Relaxed structures from a DFT study of SiMe3F adsorbed on Si(100)-(2×1), with one H on each dimer atom

They can include metastable forms and reference structures, such as a clean host or a free molecule. Learned potentials proposed many of the starting structures, and made any amorphous part.

A slab (C3FH33Si57), relaxed in r2SCAN+rVV10 with the first 32 atoms held:
94
Lattice="10.8715 0 0 0 10.8715 0 0 0 31" pbc="T T F"
H 0.806 0.806 5.006
H 6.239 0.804 5
H 1.912 1.912 5.006
H 7.35 1.914 5
H 3.524 3.524 5.006
H 8.957 3.522 5
H 4.63 4.63 5.006
H 10.068 4.632 5
H 0.804 6.239 5
H 6.242 6.242 5.006
H 7.348 7.348 5.006
H 1.914 7.35 5
H 3.522 8.957 5
H 8.959 8.959 5.006
H 4.632 10.068 5
H 10.066 10.066 5.006
Si 0 0 5.928
Si 5.436 0 5.928
Si 2.718 2.718 5.928
Si 8.154 2.718 5.928
Si 0 5.436 5.928
Si 5.436 5.436 5.928
Si 2.718 8.154 5.928
Si 8.154 8.154 5.928
Si 4.077 1.359 7.287
Si 9.513 1.359 7.287
Si 1.359 4.077 7.287
Si 6.795 4.077 7.287
Si 4.077 6.795 7.287
Si 9.513 6.795 7.287
Si 1.359 9.513 7.287
Si 6.795 9.513 7.287
Si 8.131 0.023 8.643
Si 5.459 2.695 8.643
Si 10.849 2.74 8.644
Si 8.176 5.413 8.644
Si 2.695 5.461 8.643
Si 0.025 8.131 8.643
Si 5.412 8.177 8.645
Si 2.741 10.848 8.645
Si 1.358 1.357 9.919
Si 4.078 4.079 9.916
Si 6.793 6.794 9.919
Si 9.515 9.514 9.917
Si 6.792 1.356 10.082
Si 9.513 4.077 10.082
Si 1.365 6.801 10.084
Si 4.075 9.511 10.088
Si 2.719 2.72 11.228
Si 5.431 5.439 11.238
Si 8.155 8.155 11.229
Si 0.003 10.867 11.238
Si 8.151 2.715 11.479
Si 0.004 5.44 11.476
Si 2.72 8.156 11.498
Si 5.434 10.87 11.487
Si 9.584 1.282 12.72
Si 3.998 1.438 12.724
Si 1.437 4.007 12.715
Si 6.718 4.148 12.72
Si 4.154 6.72 12.741
Si 9.443 6.873 12.715
Si 6.873 9.434 12.725
Si 1.284 9.589 12.741
Si 2.196 0.528 13.937
Si 0.496 2.226 13.929
Si 4.927 3.226 13.943
Si 3.223 4.927 13.946
Si 7.661 5.933 13.929
Si 5.963 7.632 13.937
Si 10.362 8.658 13.946
Si 8.661 10.363 13.943
H 2.554 0.204 15.345
H 0.123 2.603 15.326
H 5.305 2.845 15.338
H 2.833 5.285 15.341
H 8.038 5.559 15.326
H 5.637 7.987 15.346
H 10.72 8.269 15.341
H 8.28 10.741 15.338
F 2.913 8.35 15.581
H 5.396 9.55 17.008
H 4.163 10.812 16.979
Si 3.123 8.567 17.171
H 4.552 6.563 17.395
C 4.437 9.857 17.429
H 1.147 10.039 17.372
H 2.866 6.174 17.742
H 0.721 8.364 17.734
C 3.643 6.929 17.877
C 1.492 9.126 17.864
H 4.584 10.025 18.5
H 3.844 7.016 18.947
H 1.579 9.336 18.933

A slab (C3FH33Si57), relaxed in r2SCAN+rVV10 with the first 32 atoms held:
94
Lattice="10.8715 0 0 0 10.8715 0 0 0 31" pbc="T T F"
H 0.806 0.806 5.006
H 6.239 0.804 5
H 1.912 1.912 5.006
H 7.35 1.914 5
H 3.524 3.524 5.006
H 8.957 3.522 5
H 4.63 4.63 5.006
H 10.068 4.632 5
H 0.804 6.239 5
H 6.242 6.242 5.006
H 7.348 7.348 5.006
H 1.914 7.35 5
H 3.522 8.957 5
H 8.959 8.959 5.006
H 4.632 10.068 5
H 10.066 10.066 5.006
Si 0 0 5.928
Si 5.436 0 5.928
Si 2.718 2.718 5.928
Si 8.154 2.718 5.928
Si 0 5.436 5.928
Si 5.436 5.436 5.928
Si 2.718 8.154 5.928
Si 8.154 8.154 5.928
Si 4.077 1.359 7.287
Si 9.513 1.359 7.287
Si 1.359 4.077 7.287
Si 6.795 4.077 7.287
Si 4.077 6.795 7.287
Si 9.513 6.795 7.287
Si 1.359 9.513 7.287
Si 6.795 9.513 7.287
Si 8.132 0.023 8.644
Si 5.459 2.696 8.644
Si 10.849 2.741 8.643
Si 8.177 5.413 8.643
Si 2.695 5.46 8.645
Si 0.025 8.13 8.645
Si 5.412 8.176 8.643
Si 2.741 10.847 8.643
Si 1.358 1.356 9.915
Si 4.078 4.079 9.919
Si 6.793 6.793 9.916
Si 9.515 9.513 9.919
Si 6.795 1.359 10.083
Si 9.515 4.08 10.082
Si 1.361 6.796 10.087
Si 4.071 9.506 10.084
Si 2.718 2.714 11.228
Si 5.433 5.441 11.238
Si 8.154 8.152 11.229
Si 0.005 10.868 11.237
Si 8.157 2.721 11.479
Si 0.002 5.437 11.486
Si 2.716 8.151 11.497
Si 5.432 10.867 11.476
Si 9.59 1.287 12.72
Si 3.999 1.427 12.716
Si 1.437 3.996 12.721
Si 6.724 4.154 12.72
Si 4.152 6.718 12.741
Si 9.435 6.873 12.726
Si 6.866 9.434 12.714
Si 1.283 9.587 12.74
Si 2.213 0.507 13.948
Si 0.509 2.209 13.943
Si 4.939 3.21 13.929
Si 3.238 4.906 13.933
Si 7.646 5.944 13.944
Si 5.946 7.649 13.946
Si 10.347 8.675 13.938
Si 8.647 10.373 13.929
H 2.599 0.146 15.343
H 0.131 2.592 15.337
H 5.311 2.834 15.326
H 2.875 5.228 15.34
H 8.026 5.565 15.339
H 5.588 8.042 15.339
H 10.68 8.322 15.346
H 8.27 10.748 15.326
F 2.552 7.948 15.596
H 1.203 5.517 16.903
H 0.046 6.838 17.085
Si 2.378 7.683 17.183
H 4.282 6.108 17.285
C 1.007 6.452 17.432
H 1.046 9.735 17.535
H 4.8 7.747 17.687
C 3.995 7.02 17.813
H 2.764 10.044 17.807
C 1.962 9.318 17.959
H 0.907 6.216 18.495
H 3.923 6.78 18.877
H 1.811 9.206 19.035

A slab (C3FH33Si57), relaxed in r2SCAN+rVV10 with the first 32 atoms held:
94
Lattice="10.8715 0 0 0 10.8715 0 0 0 31" pbc="T T F"
H 0.806 0.806 5.006
H 6.239 0.804 5
H 1.912 1.912 5.006
H 7.35 1.914 5
H 3.524 3.524 5.006
H 8.957 3.522 5
H 4.63 4.63 5.006
H 10.068 4.632 5
H 0.804 6.239 5
H 6.242 6.242 5.006
H 7.348 7.348 5.006
H 1.914 7.35 5
H 3.522 8.957 5
H 8.959 8.959 5.006
H 4.632 10.068 5
H 10.066 10.066 5.006
Si 0 0 5.928
Si 5.436 0 5.928
Si 2.718 2.718 5.928
Si 8.154 2.718 5.928
Si 0 5.436 5.928
Si 5.436 5.436 5.928
Si 2.718 8.154 5.928
Si 8.154 8.154 5.928
Si 4.077 1.359 7.287
Si 9.513 1.359 7.287
Si 1.359 4.077 7.287
Si 6.795 4.077 7.287
Si 4.077 6.795 7.287
Si 9.513 6.795 7.287
Si 1.359 9.513 7.287
Si 6.795 9.513 7.287
Si 8.132 0.023 8.644
Si 5.459 2.696 8.644
Si 10.849 2.741 8.643
Si 8.177 5.413 8.643
Si 2.695 5.46 8.645
Si 0.024 8.131 8.645
Si 5.411 8.177 8.643
Si 2.741 10.847 8.643
Si 1.358 1.357 9.916
Si 4.078 4.08 9.919
Si 6.793 6.794 9.916
Si 9.515 9.514 9.919
Si 6.795 1.36 10.082
Si 9.516 4.08 10.082
Si 1.361 6.797 10.088
Si 4.071 9.507 10.084
Si 2.717 2.718 11.229
Si 5.433 5.441 11.238
Si 8.152 8.153 11.228
Si 0.005 10.869 11.238
Si 8.157 2.722 11.479
Si 0.002 5.438 11.487
Si 2.716 8.152 11.498
Si 5.431 10.868 11.475
Si 9.59 1.288 12.719
Si 3.999 1.43 12.715
Si 1.438 3.999 12.725
Si 6.723 4.155 12.719
Si 4.152 6.719 12.741
Si 9.434 6.874 12.724
Si 6.864 9.435 12.715
Si 1.282 9.588 12.741
Si 2.213 0.51 13.946
Si 0.509 2.211 13.943
Si 4.939 3.211 13.929
Si 3.24 4.91 13.937
Si 7.646 5.945 13.943
Si 5.945 7.65 13.946
Si 10.344 8.676 13.936
Si 8.646 10.376 13.929
H 2.604 0.153 15.34
H 0.131 2.592 15.338
H 5.313 2.834 15.326
H 2.884 5.237 15.346
H 8.027 5.567 15.338
H 5.587 8.039 15.34
H 10.667 8.318 15.345
H 8.269 10.749 15.326
F 2.518 7.967 15.574
H 1.312 5.496 17.002
H 0.053 6.733 16.995
Si 2.302 7.766 17.166
H 4.305 6.337 17.395
C 1.013 6.454 17.432
H 0.832 9.744 17.357
H 4.697 8.025 17.733
H 2.506 10.171 17.718
C 3.941 7.25 17.872
C 1.744 9.4 17.85
H 0.857 6.301 18.504
H 3.856 7.054 18.944
H 1.533 9.319 18.92

A slab (C3FH33Si57), relaxed in r2SCAN+rVV10 with the first 32 atoms held:
94
Lattice="10.8715 0 0 0 10.8715 0 0 0 31" pbc="T T F"
H 0.806 0.806 5.006
H 6.239 0.804 5
H 1.912 1.912 5.006
H 7.35 1.914 5
H 3.524 3.524 5.006
H 8.957 3.522 5
H 4.63 4.63 5.006
H 10.068 4.632 5
H 0.804 6.239 5
H 6.242 6.242 5.006
H 7.348 7.348 5.006
H 1.914 7.35 5
H 3.522 8.957 5
H 8.959 8.959 5.006
H 4.632 10.068 5
H 10.066 10.066 5.006
Si 0 0 5.928
Si 5.436 0 5.928
Si 2.718 2.718 5.928
Si 8.154 2.718 5.928
Si 0 5.436 5.928
Si 5.436 5.436 5.928
Si 2.718 8.154 5.928
Si 8.154 8.154 5.928
Si 4.077 1.359 7.287
Si 9.513 1.359 7.287
Si 1.359 4.077 7.287
Si 6.795 4.077 7.287
Si 4.077 6.795 7.287
Si 9.513 6.795 7.287
Si 1.359 9.513 7.287
Si 6.795 9.513 7.287
Si 8.131 0.024 8.645
Si 5.46 2.695 8.645
Si 10.847 2.741 8.643
Si 8.177 5.411 8.643
Si 2.696 5.458 8.644
Si 0.023 8.132 8.644
Si 5.414 8.177 8.643
Si 2.741 10.849 8.643
Si 1.357 1.358 9.916
Si 4.08 4.078 9.919
Si 6.794 6.793 9.916
Si 9.514 9.515 9.919
Si 6.798 1.362 10.088
Si 9.506 4.07 10.084
Si 1.359 6.795 10.082
Si 4.081 9.516 10.082
Si 10.869 0.006 11.238
Si 2.717 2.717 11.228
Si 5.442 5.433 11.238
Si 8.153 8.152 11.228
Si 5.439 0.003 11.487
Si 8.152 2.716 11.5
Si 10.867 5.43 11.475
Si 2.722 8.157 11.477
Si 9.589 1.282 12.743
Si 3.999 1.438 12.724
Si 1.428 3.998 12.715
Si 6.718 4.153 12.742
Si 4.154 6.725 12.719
Si 9.434 6.863 12.714
Si 6.874 9.434 12.724
Si 1.29 9.59 12.718
Si 2.213 0.507 13.944
Si 0.511 2.212 13.948
Si 4.905 3.243 13.935
Si 3.208 4.942 13.927
Si 7.649 5.947 13.948
Si 5.944 7.647 13.944
Si 10.379 8.642 13.926
Si 8.68 10.339 13.935
H 2.595 0.128 15.338
H 0.156 2.6 15.344
H 5.223 2.887 15.345
H 2.833 5.314 15.325
H 8.038 5.591 15.344
H 5.565 8.03 15.338
H 10.751 8.267 15.324
H 8.325 10.653 15.346
F 8 2.577 15.453
H 6.128 0.552 16.058
Si 7.667 2.249 17.005
C 6.322 0.953 17.055
H 9.615 0.743 17.276
H 6.245 4.255 17.276
H 5.383 1.362 17.432
H 6.605 0.113 17.694
H 10.028 2.4 17.725
C 9.245 1.641 17.775
C 7.118 3.842 17.787
H 7.91 4.593 17.761
H 9.085 1.394 18.828
H 6.844 3.679 18.833
